Relaxed surfaces of NbO2I (Pnma)

Miller indices refer to the conventional cell with roughly a = 20.9 Å, b = 3.8 Å, c = 4.0 Å. A slab's termination, or an adsorbate's site, needn't be the most stable one. Unless it was free, the lattice is the bulk crystal's, which may come from another functional.

A (100) slab (4 I, 4 Nb and 8 O atoms), relaxed in r2SCAN+D4:
16
Lattice="3.7648 0 0 0 3.9251 0 0 0 32.7067" pbc="T T F"
I 0.941 1.956 7.384
O 2.824 0.01 9.538
Nb 2.824 2.15 9.666
O 0.941 1.941 10.378
O 2.824 1.984 11.726
Nb 0.941 1.774 12.438
O 0.941 3.914 12.568
I 2.824 1.971 14.719
I 0.941 0.008 17.987
O 2.824 1.952 20.138
Nb 2.824 3.736 20.269
O 0.941 0.021 20.981
O 2.824 3.904 22.329
Nb 0.941 0.188 23.041
O 0.941 1.973 23.169
I 2.824 3.919 25.323
